Relaxed structures from a DFT study of these cases, among others:
- the reaction ZnCl* + F* + HCl(g) → ZnCl2* + HF(g) at the added Zn atom (originally bonded to 5 F) on ZnF2(110) with one added ZnF2 unit
- the reaction ZnCl2* → ZnCl2(g) at the added Zn atom (originally bonded to 5 F) on ZnF2(110) with one added ZnF2 unit
- the reaction Zn* + 2 F* → ZnF2(g) at the added Zn atom (originally bonded to 5 F) on ZnF2(110) with one added ZnF2 unit
- the reaction Zn* + 2 F* + 2 HCl(g) → ZnCl2(g) + 2 HF(g) at the added Zn atom (originally bonded to 5 F) on ZnF2(110) with one added ZnF2 unit
- the etch reaction ZnF2(s) + 2 HCl(g) → ZnCl2(g) + 2 HF(g) of bulk ZnF2 (P42/mnm)
- the reaction ZnCl* + F* + SiCl4(g) → ZnCl2* + SiFCl3(g) at the added Zn atom (originally bonded to 5 F) on ZnF2(110) with one added ZnF2 unit
- the reaction Zn* + 2 F* + 2 SiCl4(g) → ZnCl2(g) + 2 SiFCl3(g) at the added Zn atom (originally bonded to 5 F) on ZnF2(110) with one added ZnF2 unit
- the added Zn atom (originally bonded to 5 F) carrying 1 Cl (the surface has 1 F fewer) on ZnF2(110) with one added ZnF2 unit

They can include metastable forms and reference structures, such as a clean host or a free molecule. Learned potentials proposed many of the starting structures, and made any amorphous part.

A slab (Cl2F96Zn49), relaxed in r2SCAN+rVV10 with the first 40 atoms held:
147
Lattice="13.2354 0 0 6.6177 12.4841 0 0 0 30" pbc="T T F"
F 0.038 0 6
F 6.654 0 6
F 6.655 3.121 6
F 13.273 3.121 6
F 6.655 6.242 6
F 13.272 6.242 6
F 6.656 9.364 6
F 13.272 9.363 6
F 4.474 1.561 6.997
F 11.092 1.561 6.997
F 4.474 4.682 6.997
F 11.091 4.682 6.997
F 4.474 7.803 6.997
F 11.091 7.803 6.997
F 11.091 10.924 6.997
F 17.709 10.924 6.997
Zn 6.56 1.561 7.133
Zn 13.178 1.561 7.133
Zn 6.56 4.682 7.133
Zn 13.178 4.682 7.133
Zn 6.56 7.803 7.133
Zn 13.178 7.803 7.133
Zn 6.56 10.924 7.133
Zn 13.178 10.924 7.133
F 2.024 1.561 7.246
F 8.642 1.561 7.245
F 8.642 4.682 7.246
F 15.259 4.682 7.246
F 8.642 7.803 7.246
F 15.259 7.803 7.245
F 8.642 10.924 7.246
F 15.259 10.924 7.246
Zn 3.267 0 7.312
Zn 9.885 0 7.311
Zn 3.267 3.121 7.311
Zn 9.884 3.121 7.311
Zn 9.884 6.242 7.312
Zn 16.502 6.242 7.311
Zn 9.884 9.363 7.312
Zn 16.502 9.363 7.311
F 13.075 6.258 8.543
F 13.076 9.349 8.543
F 13.08 -0.001 8.556
F 6.462 3.123 8.556
F 13.081 3.13 8.557
F 6.464 6.245 8.56
F 6.464 9.361 8.56
F 13.081 12.476 8.557
F 10.02 0 9.26
F 3.402 3.122 9.26
F 10.018 3.15 9.262
F 3.371 6.247 9.266
F 10.028 6.275 9.294
F 10.028 9.331 9.294
F 16.606 9.358 9.266
F 10.019 12.456 9.262
F 1.317 1.562 10.42
F 7.935 1.559 10.419
F 14.557 4.68 10.419
F 14.557 10.927 10.419
Zn 3.306 1.559 10.531
Zn 9.924 1.563 10.531
F 7.934 4.687 10.458
Zn 13.222 6.22 10.505
F 7.938 7.803 10.495
F 14.541 7.803 10.51
Zn 13.223 9.386 10.505
F 7.934 10.919 10.458
Zn 6.616 0.012 10.564
Zn 6.617 3.123 10.558
Zn 13.234 3.11 10.564
Zn 3.307 4.679 10.555
F 5.285 4.678 10.649
Zn 9.922 4.707 10.598
Zn 6.614 6.243 10.56
F 5.283 7.803 10.646
Zn 16.542 7.803 10.556
Zn 6.614 9.363 10.56
Zn 9.922 10.899 10.598
Zn 16.542 10.927 10.555
F 18.52 10.928 10.648
Zn 6.617 12.483 10.557
F 5.292 1.561 10.659
F 11.91 1.561 10.66
F 11.922 4.677 10.666
Zn 9.925 7.803 10.685
F 11.922 10.929 10.666
F 11.947 7.803 10.755
F 3.205 0.035 11.82
F 9.821 3.087 11.82
F 3.204 3.129 11.853
F 9.862 6.217 11.936
F 16.466 6.242 11.86
F 9.861 9.389 11.936
F 16.466 9.364 11.86
F 16.44 12.477 11.854
F 13.46 6.143 12.529
F 13.462 9.463 12.528
F 0.101 0.024 12.553
F 6.807 0.021 12.566
F 6.719 3.098 12.553
F 13.425 3.101 12.565
F 6.665 6.223 12.554
F 6.665 9.383 12.554
Zn 13.421 7.803 13.582
F 11.268 4.613 13.698
F 11.317 7.803 13.742
F 11.268 10.991 13.696
Zn 3.381 0.04 13.771
Zn 3.302 3.139 13.807
Zn 9.995 3.082 13.771
Zn 3.405 6.237 13.804
Zn 16.638 9.369 13.805
Zn 16.542 12.467 13.807
F 11.209 1.534 13.887
F 4.591 1.59 13.889
F 4.571 4.656 13.931
F 8.739 7.803 13.888
F 17.807 10.948 13.931
Zn 6.668 1.548 13.999
Zn 13.286 1.574 13.999
F 8.722 4.555 13.976
Zn 6.673 4.654 13.98
Zn 13.258 4.686 13.998
Zn 9.914 6.179 13.976
F 4.603 7.804 13.972
Zn 6.709 7.803 13.981
F 15.387 7.802 14.035
Zn 9.913 9.427 13.976
Zn 13.259 10.92 13.998
Zn 6.674 10.952 13.981
F 8.723 11.052 13.977
F 8.75 1.528 14.133
F 2.131 1.592 14.131
F 15.337 4.745 14.148
F 15.336 10.862 14.149
F 13.189 0.022 15.133
F 6.575 3.1 15.133
F 13.203 3.159 15.145
F 6.64 6.226 15.103
F 13.159 6.461 15.106
F 13.161 9.146 15.105
F 6.646 9.38 15.103
F 13.199 12.447 15.145
Zn 11.75 7.803 15.844
Cl 10.351 6.07 16.265
Cl 10.353 9.537 16.264

A slab (Cl2F96Zn49), relaxed in r2SCAN+rVV10 with the first 40 atoms held:
147
Lattice="13.2354 0 0 6.6177 12.4841 0 0 0 30" pbc="T T F"
F 0.038 0 6
F 6.654 0 6
F 6.655 3.121 6
F 13.273 3.121 6
F 6.655 6.242 6
F 13.272 6.242 6
F 6.656 9.364 6
F 13.272 9.363 6
F 4.474 1.561 6.997
F 11.092 1.561 6.997
F 4.474 4.682 6.997
F 11.091 4.682 6.997
F 4.474 7.803 6.997
F 11.091 7.803 6.997
F 11.091 10.924 6.997
F 17.709 10.924 6.997
Zn 6.56 1.561 7.133
Zn 13.178 1.561 7.133
Zn 6.56 4.682 7.133
Zn 13.178 4.682 7.133
Zn 6.56 7.803 7.133
Zn 13.178 7.803 7.133
Zn 6.56 10.924 7.133
Zn 13.178 10.924 7.133
F 2.024 1.561 7.246
F 8.642 1.561 7.245
F 8.642 4.682 7.246
F 15.259 4.682 7.246
F 8.642 7.803 7.246
F 15.259 7.803 7.245
F 8.642 10.924 7.246
F 15.259 10.924 7.246
Zn 3.267 0 7.312
Zn 9.885 0 7.311
Zn 3.267 3.121 7.311
Zn 9.884 3.121 7.311
Zn 9.884 6.242 7.312
Zn 16.502 6.242 7.311
Zn 9.884 9.363 7.312
Zn 16.502 9.363 7.311
F 13.081 9.347 8.548
F 13.085 0.002 8.555
F 6.462 3.123 8.555
F 13.085 3.135 8.558
F 6.467 6.245 8.559
F 13.085 6.251 8.56
F 6.465 9.361 8.559
F 13.082 12.479 8.554
F 10.018 0.004 9.259
F 3.383 3.126 9.261
F 10.028 3.147 9.261
F 3.364 6.242 9.266
F 10.025 6.273 9.291
F 10.023 9.334 9.291
F 16.604 9.356 9.264
F 10.013 12.456 9.261
F 1.315 1.563 10.423
F 7.935 1.564 10.425
F 14.558 10.929 10.414
Zn 3.305 1.556 10.53
Zn 9.923 1.563 10.538
F 7.934 4.684 10.458
F 14.545 4.693 10.48
Zn 13.217 6.231 10.547
F 7.936 7.804 10.501
F 14.539 7.789 10.52
Zn 13.224 9.382 10.515
F 7.934 10.914 10.465
Zn 6.617 0.01 10.559
F 5.29 1.56 10.649
Zn 6.612 3.123 10.557
Zn 13.228 3.109 10.553
Zn 3.304 4.679 10.558
F 5.283 4.677 10.642
Zn 9.922 4.702 10.584
Zn 6.613 6.241 10.56
F 5.282 7.799 10.638
Zn 16.539 7.802 10.555
Zn 6.607 9.362 10.559
Zn 9.924 10.898 10.599
Zn 16.541 10.929 10.551
F 18.52 10.932 10.639
Zn 6.619 12.48 10.556
F 11.91 1.558 10.653
F 11.925 4.685 10.694
Zn 9.922 7.809 10.676
F 11.939 7.797 10.749
F 11.921 10.933 10.657
F 3.201 0.031 11.82
F 3.211 3.123 11.849
F 9.837 3.094 11.824
F 9.864 6.212 11.916
F 16.471 6.242 11.856
F 9.889 9.389 11.934
F 16.475 9.366 11.851
F 16.439 12.479 11.851
F 13.45 9.455 12.514
F 0.104 0.013 12.555
F 6.795 0.022 12.56
F 6.705 3.101 12.554
F 13.397 3.081 12.556
F 6.658 6.218 12.553
F 13.397 6.19 12.644
F 6.638 9.381 12.553
Zn 13.378 7.866 13.711
F 11.24 10.995 13.745
Zn 3.358 0.034 13.772
Zn 3.32 3.127 13.802
Zn 9.989 3.078 13.78
F 11.249 4.61 13.775
Zn 3.377 6.237 13.8
F 8.713 7.835 13.83
F 11.316 7.793 13.803
Zn 16.634 9.375 13.797
Zn 16.538 12.467 13.806
F 11.205 1.523 13.889
F 4.585 1.581 13.878
F 4.56 4.669 13.944
Zn 9.847 6.178 13.922
F 17.81 10.947 13.919
Zn 13.282 1.528 14
Zn 6.663 1.564 13.996
F 8.702 4.54 13.983
Zn 13.247 4.608 13.959
Zn 6.657 4.659 13.99
F 4.585 7.797 13.976
Zn 6.692 7.802 13.979
F 15.373 7.817 14.004
Zn 9.925 9.419 13.984
Zn 6.666 10.928 13.985
F 8.713 11.03 13.989
Zn 13.255 10.952 13.992
F 8.743 1.535 14.124
F 2.127 1.585 14.123
F 15.328 4.713 14.089
F 15.345 10.877 14.136
F 6.535 3.108 15.137
F 13.211 3.102 15.14
F 6.652 6.232 15.106
F 13.121 9.279 15.075
F 6.619 9.365 15.115
F 13.205 12.482 15.144
F 19.807 12.472 15.146
F 10.228 6.297 15.794
Cl 13.338 6.354 15.789
Zn 11.533 7.703 15.966
Cl 10.242 9.445 16.328

A slab (Cl2F96Zn49), relaxed in r2SCAN+rVV10 with the first 40 atoms held:
147
Lattice="13.2354 0 0 6.6177 12.4841 0 0 0 30" pbc="T T F"
F 0.038 0 6
F 6.654 0 6
F 6.655 3.121 6
F 13.273 3.121 6
F 6.655 6.242 6
F 13.272 6.242 6
F 6.656 9.364 6
F 13.272 9.363 6
F 4.474 1.561 6.997
F 11.092 1.561 6.997
F 4.474 4.682 6.997
F 11.091 4.682 6.997
F 4.474 7.803 6.997
F 11.091 7.803 6.997
F 11.091 10.924 6.997
F 17.709 10.924 6.997
Zn 6.56 1.561 7.133
Zn 13.178 1.561 7.133
Zn 6.56 4.682 7.133
Zn 13.178 4.682 7.133
Zn 6.56 7.803 7.133
Zn 13.178 7.803 7.133
Zn 6.56 10.924 7.133
Zn 13.178 10.924 7.133
F 2.024 1.561 7.246
F 8.642 1.561 7.245
F 8.642 4.682 7.246
F 15.259 4.682 7.246
F 8.642 7.803 7.246
F 15.259 7.803 7.245
F 8.642 10.924 7.246
F 15.259 10.924 7.246
Zn 3.267 0 7.312
Zn 9.885 0 7.311
Zn 3.267 3.121 7.311
Zn 9.884 3.121 7.311
Zn 9.884 6.242 7.312
Zn 16.502 6.242 7.311
Zn 9.884 9.363 7.312
Zn 16.502 9.363 7.311
F 13.082 6.259 8.549
F 13.08 0 8.554
F 6.469 3.121 8.554
F 13.086 3.131 8.555
F 6.466 6.246 8.559
F 6.469 9.361 8.56
F 13.085 9.354 8.557
F 13.08 12.471 8.557
F 3.392 3.119 9.259
F 10.014 3.145 9.259
F 3.367 6.248 9.264
F 10.022 6.279 9.289
F 10.017 9.338 9.295
F 16.596 9.361 9.265
F 10.022 12.455 9.263
F 16.62 12.48 9.26
F 1.317 1.555 10.427
F 7.93 1.556 10.425
F 14.555 4.685 10.43
Zn 3.305 1.557 10.535
Zn 9.92 1.564 10.532
Zn 3.305 4.675 10.55
F 7.933 4.693 10.459
Zn 13.216 6.225 10.518
F 7.933 7.802 10.508
F 14.537 7.81 10.528
Zn 13.218 9.38 10.538
F 7.929 10.924 10.469
F 14.545 10.92 10.469
Zn 6.603 0.013 10.553
Zn 13.224 0 10.555
F 5.291 1.57 10.65
F 11.906 1.568 10.647
Zn 6.621 3.127 10.557
Zn 13.238 3.112 10.56
F 5.284 4.672 10.635
Zn 9.924 4.703 10.58
Zn 6.605 6.243 10.56
F 5.28 7.805 10.635
Zn 16.539 7.803 10.555
Zn 6.61 9.365 10.558
Zn 9.917 10.901 10.6
Zn 16.536 10.925 10.556
F 18.514 10.929 10.636
F 11.922 4.672 10.658
Zn 9.919 7.811 10.682
F 11.938 7.811 10.748
F 11.921 10.921 10.687
F 3.236 0.032 11.828
F 9.807 3.093 11.817
F 16.481 6.236 11.85
F 16.449 12.481 11.846
F 3.203 3.127 11.851
F 9.893 6.21 11.912
F 9.864 9.398 11.939
F 16.471 9.363 11.855
F 13.429 6.161 12.539
F 6.64 9.385 12.549
F 0.07 0.027 12.552
F 6.756 0.036 12.558
F 6.725 3.111 12.557
F 13.421 3.097 12.562
F 6.628 6.214 12.553
F 13.41 9.439 12.617
F 11.245 4.586 13.707
Zn 13.389 7.773 13.696
Zn 3.374 0.038 13.781
Zn 3.276 3.137 13.806
Zn 9.964 3.082 13.771
Zn 3.417 6.226 13.792
F 8.709 7.755 13.796
F 11.32 7.872 13.775
Zn 16.608 9.367 13.799
F 11.237 10.974 13.825
Zn 16.556 12.477 13.798
F 11.199 1.539 13.889
F 4.576 1.599 13.892
F 4.565 4.645 13.928
Zn 9.921 6.171 13.928
F 17.795 10.935 13.949
F 8.696 11.061 13.935
Zn 6.653 1.593 13.998
Zn 13.274 1.563 14.002
F 8.714 4.571 14.024
Zn 6.665 4.675 13.995
Zn 13.24 4.661 13.987
F 4.586 7.815 13.982
Zn 6.691 7.806 13.976
F 15.379 7.769 13.987
Zn 9.84 9.411 13.984
Zn 6.652 10.95 13.977
Zn 13.248 10.994 13.967
F 8.737 1.53 14.116
F 2.117 1.58 14.128
F 15.329 4.741 14.137
F 15.332 10.897 14.078
F 6.59 0.02 15.141
F 13.174 0.012 15.137
F 6.553 3.128 15.147
F 13.209 3.139 15.148
F 6.606 6.245 15.114
F 13.065 6.353 15.111
F 6.66 9.381 15.099
Cl 13.372 9.229 15.731
F 10.441 6.228 15.794
Zn 11.585 7.731 15.91
Cl 9.972 9.297 16.294

A slab (Cl2F96Zn49), relaxed in r2SCAN+rVV10 with the first 40 atoms held:
147
Lattice="13.2354 0 0 6.6177 12.4841 0 0 0 30" pbc="T T F"
F 0.038 0 6
F 6.654 0 6
F 6.655 3.121 6
F 13.273 3.121 6
F 6.655 6.242 6
F 13.272 6.242 6
F 6.656 9.364 6
F 13.272 9.363 6
F 4.474 1.561 6.997
F 11.092 1.561 6.997
F 4.474 4.682 6.997
F 11.091 4.682 6.997
F 4.474 7.803 6.997
F 11.091 7.803 6.997
F 11.091 10.924 6.997
F 17.709 10.924 6.997
Zn 6.56 1.561 7.133
Zn 13.178 1.561 7.133
Zn 6.56 4.682 7.133
Zn 13.178 4.682 7.133
Zn 6.56 7.803 7.133
Zn 13.178 7.803 7.133
Zn 6.56 10.924 7.133
Zn 13.178 10.924 7.133
F 2.024 1.561 7.246
F 8.642 1.561 7.245
F 8.642 4.682 7.246
F 15.259 4.682 7.246
F 8.642 7.803 7.246
F 15.259 7.803 7.245
F 8.642 10.924 7.246
F 15.259 10.924 7.246
Zn 3.267 0 7.312
Zn 9.885 0 7.311
Zn 3.267 3.121 7.311
Zn 9.884 3.121 7.311
Zn 9.884 6.242 7.312
Zn 16.502 6.242 7.311
Zn 9.884 9.363 7.312
Zn 16.502 9.363 7.311
F 13.081 6.25 8.543
F 13.084 9.355 8.544
F 13.076 0.005 8.555
F 6.465 3.118 8.561
F 13.08 3.124 8.556
F 6.462 6.242 8.56
F 6.462 9.36 8.557
F 13.079 12.481 8.563
F 3.409 0.01 9.26
F 10.015 0.006 9.265
F 3.398 3.114 9.267
F 10.011 3.143 9.272
F 3.374 6.249 9.268
F 10.027 6.254 9.289
F 10.035 9.32 9.266
F 16.611 9.361 9.268
F 1.323 1.555 10.442
F 7.935 1.559 10.448
F 14.559 4.67 10.423
F 7.929 10.93 10.416
F 14.558 10.932 10.428
F 7.934 4.685 10.458
Zn 13.228 6.221 10.506
F 7.94 7.795 10.479
F 14.544 7.808 10.502
Zn 13.231 9.386 10.515
Zn 9.92 10.921 10.508
Zn 6.615 0.009 10.573
Zn 3.308 1.563 10.573
Zn 9.922 1.568 10.553
Zn 6.618 3.125 10.565
Zn 13.232 3.108 10.553
Zn 3.308 4.678 10.557
Zn 9.92 4.702 10.613
Zn 6.612 6.242 10.563
Zn 16.543 7.806 10.566
Zn 6.62 9.361 10.554
Zn 16.544 10.93 10.561
Zn 19.847 12.481 10.559
F 5.293 1.563 10.683
F 11.91 1.555 10.669
F 5.287 4.675 10.654
F 11.92 4.673 10.668
F 5.288 7.805 10.654
Zn 9.931 7.77 10.658
F 11.944 7.806 10.708
F 11.917 10.927 10.661
F 18.523 10.928 10.654
F 9.813 9.419 11.814
F 9.843 12.473 11.845
F 3.215 3.128 11.868
F 9.84 3.103 11.859
F 9.856 6.206 11.948
F 16.464 6.238 11.859
F 16.466 9.37 11.864
F 16.439 12.482 11.864
F 13.44 6.146 12.513
F 6.687 9.388 12.548
F 13.446 9.478 12.544
F 6.753 3.115 12.565
F 13.391 3.088 12.555
F 6.675 6.227 12.559
F 6.757 12.481 12.561
F 13.378 12.48 12.581
F 11.286 7.867 13.506
Zn 13.308 7.803 13.621
Zn 3.357 3.119 13.824
Zn 9.977 3.128 13.813
Zn 3.358 6.236 13.813
Zn 9.974 9.361 13.771
Zn 16.604 9.363 13.818
Zn 9.957 12.479 13.798
Zn 16.55 12.482 13.819
F 4.59 1.539 13.895
F 11.204 1.56 13.907
F 4.583 4.671 13.934
F 11.265 4.664 13.865
F 8.725 7.861 13.876
F 11.226 10.91 13.917
F 17.798 10.947 13.912
Zn 6.669 1.54 14.001
Zn 13.284 1.551 14.003
Zn 13.293 4.641 13.956
Zn 6.701 4.672 13.999
Zn 10.023 6.285 14.032
F 4.568 7.795 13.961
Zn 6.681 7.8 13.975
F 15.33 7.81 14.012
Zn 6.669 10.923 13.986
Zn 13.273 10.897 14.042
F 8.749 1.549 14.124
F 2.139 1.571 14.112
F 8.78 4.661 14.108
F 15.354 4.7 14.119
F 8.763 10.93 14.099
F 15.337 10.877 14.165
F 6.577 3.102 15.122
F 13.233 3.13 15.135
F 6.65 6.243 15.115
F 13.213 6.359 15.054
F 13.021 9.142 15.116
F 6.577 9.361 15.108
F 19.835 12.477 15.128
F 13.208 12.446 15.152
Cl 10.391 7.011 16.252
Zn 12.545 7.597 16.522
Cl 13.849 7.907 18.143
